Relaxed structures: In0.3125Ga0.6875Sb/In0.4375Al0.5Ga0.0625Sb on In0.125Al0.875Sb(001)

Each layer is strained to the substrate's lattice, and an alloy is one quasirandom cell.

A superlattice of the two layers (Al14Ga16In18Sb48), relaxed in r2SCAN:
96
Lattice="8.7823 0 0 0 8.7823 0 0 0 38.0803" pbc="T T T"
In 0.021 4.425 0.769
Ga 4.373 4.43 0.826
In 0.026 8.742 0.769
In 4.369 8.752 0.78
Sb 6.513 4.493 2.368
Sb 6.592 8.676 2.438
Sb 2.194 0.003 2.532
Sb 2.269 4.392 2.457
Ga 2.21 2.213 4.017
In 6.58 2.211 3.98
Ga 2.207 6.572 4.006
Ga 6.574 6.567 3.989
Sb 4.407 6.584 5.516
Sb 8.765 6.571 5.499
Sb 0.08 2.205 5.598
Sb 4.317 2.195 5.613
Ga 4.395 4.42 7.059
Ga 8.778 4.419 7.059
Ga 8.778 8.749 7.06
Ga 4.394 8.751 7.061
Sb 2.196 4.481 8.527
Sb 2.206 8.685 8.547
Sb 6.573 0.001 8.603
Sb 6.586 4.391 8.582
In 2.21 2.204 10.138
Ga 6.567 2.211 10.125
Ga 2.213 6.57 10.113
Ga 6.573 6.573 10.116
Sb 4.379 6.516 11.649
Sb 0.015 6.583 11.581
Sb 8.685 2.193 11.697
Sb 4.482 2.281 11.763
Ga 4.392 4.437 13.3
In 4.39 8.752 13.338
In 0.01 4.428 13.353
In 0.011 8.739 13.35
Sb 6.477 4.497 14.912
Sb 2.315 4.394 14.965
Sb 6.586 8.676 15.03
Sb 2.207 0.007 15.081
Ga 2.248 2.231 16.546
In 6.55 2.228 16.546
Ga 2.241 6.561 16.535
Ga 6.546 6.551 16.556
Sb -0.001 6.488 17.988
Sb 0.099 2.292 18.085
Sb 4.397 6.592 18.121
Sb 4.306 2.184 18.219
In 0.007 8.75 19.647
Al 0.011 4.42 19.65
Al 4.384 4.416 19.669
Al 4.385 8.751 19.715
Sb 6.593 4.393 21.184
Sb 2.192 4.49 21.17
Sb 6.524 0.004 21.316
Sb 2.261 8.69 21.302
In 2.201 2.244 22.843
Al 6.582 2.245 22.789
Al 2.201 6.54 22.843
Al 6.582 6.544 22.783
Sb 4.408 6.489 24.332
Sb 8.766 6.499 24.329
Sb 4.502 2.287 24.43
Sb 8.675 2.285 24.425
Al 4.422 4.42 25.992
Ga 8.743 4.423 25.986
In 4.43 8.748 25.993
In 8.741 8.753 25.998
Sb 2.189 4.399 27.453
Sb 2.195 0.005 27.645
Sb 6.584 4.489 27.56
Sb 6.585 8.691 27.755
In 2.208 2.261 29.267
In 6.575 2.255 29.263
In 2.207 6.533 29.271
Al 6.577 6.533 29.268
Sb 8.686 6.488 30.866
Sb 4.49 6.56 30.915
Sb 4.397 2.211 31.012
Sb 8.778 2.288 30.963
Al 4.426 4.414 32.499
Al 8.741 4.419 32.517
Al 4.429 8.75 32.465
In 8.74 8.75 32.525
Sb 2.199 4.485 33.956
Sb 2.307 8.689 34.05
Sb 6.575 4.393 34.094
Sb 6.465 0.001 34.185
In 2.236 2.229 35.618
Al 2.235 6.551 35.61
Al 6.54 2.229 35.674
Al 6.544 6.557 35.67
Sb 0.026 6.583 37.079
Sb 8.71 2.192 37.187
Sb 4.36 6.478 37.221
Sb 4.455 2.309 37.327
